Computed properties of ScNbCN (P-3m1)

This crystal was modelled from ScNbN2 (P63/mmc; itself a constructed crystal) by making a 4 + 4 superlattice of N and C (0001) planes (on the ordered crystal's own axes).

We optimised the atoms and lattice with plane-wave r2SCAN in VASP, keeping the symmetry. For comparison we relaxed it with PBEsol (VASP) and the machine-learned potential PET-OMat-S.

Computing times, on virtual CPUs of a shared Intel Xeon server
Method | k-points | One run
r2SCAN (VASP) | 11×11×2 | 4.2 min on 4 CPUs
PBEsol (VASP) | 11×11×2 | 4 min on 2 CPUs
PET-OMat-S | n/a | under 1 s on 1 CPU
One run is the wall time to compute the 16-atom cell from scratch, at fixed geometry with those k-points, plus any analysis of its bands, orbitals and charges, which differs between methods.

The formation energy's elemental references include diamond-cubic C. The density of states is a broadened average over interpolated bands, and can be 20% or more from the value at the Fermi level itself.

Trigonal, P-3m1 (No. 164), with a = 3.132 Å, c = 21.350 Å
C 2d (1/3, 2/3, 0.3115), 2d (1/3, 2/3, 0.4337)
N 2d (2/3, 1/3, 0.1832), 2d (2/3, 1/3, 0.0609)
Sc 1a (0, 0, 0), 1b (0, 0, 1/2), 2c (0, 0, 0.2488)
Nb 2d (1/3, 2/3, 0.1233), 2d (2/3, 1/3, 0.3748)

Property | r2SCAN | PBEsol | PET-OMat-S
Formation energy (eV/atom) | −1.275 | −1.205 | −1.070
Volume per atom (Å³) | 11.34 | 11.06 | 11.47
Bulk modulus (GPa) | n/a | n/a | 228
Density of states within 0.4 eV of E_F (states/eV per atom) | 0.28 | 0.30 | n/a

It has no band gap in r2SCAN.

At 0 K, PET-OMat-S finds no imaginary vibration in a supercell of 64 atoms.